Relaxed crystal structures

V2AsSe (P-6m2), relaxed in r2SCAN:
{"group": "P-6m2", "cell": {"a": 3.669, "c": 6.023}, "sites": [["V", "2g", 0, 0, 0.2397], ["As", "1c", "1/3", "2/3", 0], ["Se", "1f", "2/3", "1/3", 0.5]]}

V6FeSn (Pm-3), relaxed in r2SCAN:
{"group": "Pm-3", "cell": {"a": 4.809}, "sites": [["V", "6f", 0.2344, 0, 0.5], ["Fe", "1a", 0, 0, 0], ["Sn", "1b", 0.5, 0.5, 0.5]]}

V3Mn3Ga2 (Pn-3m), relaxed in r2SCAN:
{"group": "Pn-3m", "origin": 2, "cell": {"a": 6.034}, "sites": [["V", "2a", 0.25, 0.25, 0.25], ["V", "4b", 0, 0, 0], ["Ga", "4c", 0.5, 0.5, 0.5], ["Mn", "6d", 0.25, 0.75, 0.75]]}

V2FeAl (F-43m), relaxed in r2SCAN:
{"group": "F-43m", "cell": {"a": 5.933}, "sites": [["V", "4a", 0, 0, 0], ["V", "4c", 0.25, 0.25, 0.25], ["Fe", "4b", 0.5, 0.5, 0.5], ["Al", "4d", 0.75, 0.75, 0.75]]}

V5Mn4Al2Si (P-3m1), relaxed in r2SCAN:
{"group": "P-3m1", "cell": {"a": 4.204, "c": 10.308}, "sites": [["V", "2c", 0, 0, 0.2456], ["V", "2d", "1/3", "2/3", 0.8371], ["V", "1b", 0, 0, 0.5], ["Mn", "2d", "1/3", "2/3", 0.0798], ["Mn", "2d", "1/3", "2/3", 0.5821], ["Al", "2d", "1/3", "2/3", 0.3328], ["Si", "1a", 0, 0, 0]]}

V8Mn5Al3 (R3m), relaxed in r2SCAN:
{"group": "R3m", "cell": {"a": 8.52, "c": 10.528}, "sites": [["V", "9b", 0.1693, 0.8307, 0.5833], ["V", "9b", 0.8332, 0.1668, 0.166], ["V", "3a", 0, 0, 0.4992], ["V", "3a", 0, 0, -0.0039], ["Mn", "3a", 0, 0, 0.2423], ["Mn", "3a", 0, 0, 0.7553], ["Mn", "9b", 0.8293, 0.1707, 0.4151], ["Al", "9b", 0.1671, 0.8329, 0.3329]]}

V11Mn8Al5 (Cmmm), relaxed in r2SCAN:
{"group": "Cmmm", "cell": {"a": 6.058, "b": 18.007, "c": 6.066}, "sites": [["V", "8m", 0.25, 0.25, 0.2519], ["V", "2a", 0, 0, 0], ["V", "2b", 0.5, 0, 0], ["V", "2d", 0, 0, 0.5], ["V", "4i", 0, 0.1677, 0], ["V", "4j", 0, 0.3355, 0.5], ["Mn", "16r", 0.2453, 0.0803, 0.2447], ["Al", "2c", 0.5, 0, 0.5], ["Al", "4i", 0, 0.3357, 0], ["Al", "4j", 0, 0.1637, 0.5]]}

V11Mn8Al5 (C2/m), relaxed in r2SCAN:
{"group": "C2/m", "cell": {"a": 7.381, "b": 12.803, "c": 7.364, "beta": 109.49}, "sites": [["V", "8j", 0.1259, 0.3318, 0.3797], ["V", "2a", 0, 0, 0], ["V", "4i", 0.7477, 0, 0.2533], ["V", "8j", 0.2522, 0.1692, 0.2496], ["Mn", "4i", 0.1218, 0, 0.3641], ["Mn", "4i", 0.3669, 0, 0.1215], ["Mn", "8j", 0.8777, 0.1616, 0.122], ["Al", "4g", 0, 0.3323, 0], ["Al", "2d", 0.5, 0, 0.5], ["Al", "4h", 0, 0.1636, 0.5]]}

V11Mn8Al5 (C2/m), relaxed in PBEsol:
{"group": "C2/m", "cell": {"a": 7.067, "b": 12.448, "c": 7.093, "beta": 108.68}, "sites": [["V", "8j", 0.1201, 0.3279, 0.3876], ["V", "2a", 0, 0, 0], ["V", "4i", 0.7468, 0, 0.2507], ["V", "8j", 0.2446, 0.1667, 0.2386], ["Mn", "4i", 0.123, 0, 0.3588], ["Mn", "4i", 0.3637, 0, 0.1183], ["Mn", "8j", 0.879, 0.1596, 0.1215], ["Al", "4g", 0, 0.3329, 0], ["Al", "2d", 0.5, 0, 0.5], ["Al", "4h", 0, 0.1537, 0.5]]}

V11Mn8Al5 (C2/m), relaxed in r2SCAN:
{"group": "C2/m", "cell": {"a": 13.46, "b": 6.029, "c": 8.527, "beta": 108.4}, "sites": [["V", "8j", 0.3347, 0.2476, 0.4159], ["V", "2a", 0, 0, 0], ["V", "4i", 0.1706, 0, 0.8353], ["V", "4i", 0.1688, 0, 0.3373], ["V", "2b", 0, 0.5, 0], ["V", "2d", 0, 0.5, 0.5], ["Mn", "8j", 0.1629, 0.2424, 0.0804], ["Mn", "8j", -0.0003, 0.243, 0.2428], ["Al", "4i", 0.3337, 0, 0.1642], ["Al", "2c", 0, 0, 0.5], ["Al", "4i", 0.3334, 0, 0.6687]]}

V11Mn8Al5 (P4/mmm), relaxed in r2SCAN:
{"group": "P4/mmm", "cell": {"a": 4.29, "c": 18.034}, "sites": [["V", "4i", 0, 0.5, 0.4157], ["V", "1a", 0, 0, 0], ["V", "1c", 0.5, 0.5, 0], ["V", "2h", 0.5, 0.5, 0.1663], ["V", "2g", 0, 0, 0.3304], ["V", "1d", 0.5, 0.5, 0.5], ["Mn", "4i", 0, 0.5, 0.0801], ["Mn", "4i", 0, 0.5, 0.2463], ["Al", "2g", 0, 0, 0.164], ["Al", "2h", 0.5, 0.5, 0.3291], ["Al", "1b", 0, 0, 0.5]]}

V11Mn8Al5 (P4/nmm), relaxed in r2SCAN:
{"group": "P4/nmm", "origin": 2, "cell": {"a": 6.067, "c": 18.016}, "sites": [["V", "8j", -0.0009, -0.0009, 0.4158], ["V", "2c", 0.25, 0.25, 0.997], ["V", "2c", 0.25, 0.25, 0.165], ["V", "4f", 0.75, 0.25, 0.1648], ["V", "2c", 0.25, 0.25, 0.3327], ["V", "2c", 0.25, 0.25, 0.6703], ["V", "2b", 0.75, 0.25, 0.5], ["Mn", "8j", 0.0052, 0.0052, 0.0837], ["Mn", "8j", 0.0051, 0.0051, 0.245], ["Al", "2a", 0.75, 0.25, 0], ["Al", "2c", 0.25, 0.25, 0.8349], ["Al", "4f", 0.75, 0.25, 0.3286], ["Al", "2c", 0.25, 0.25, 0.4994]]}
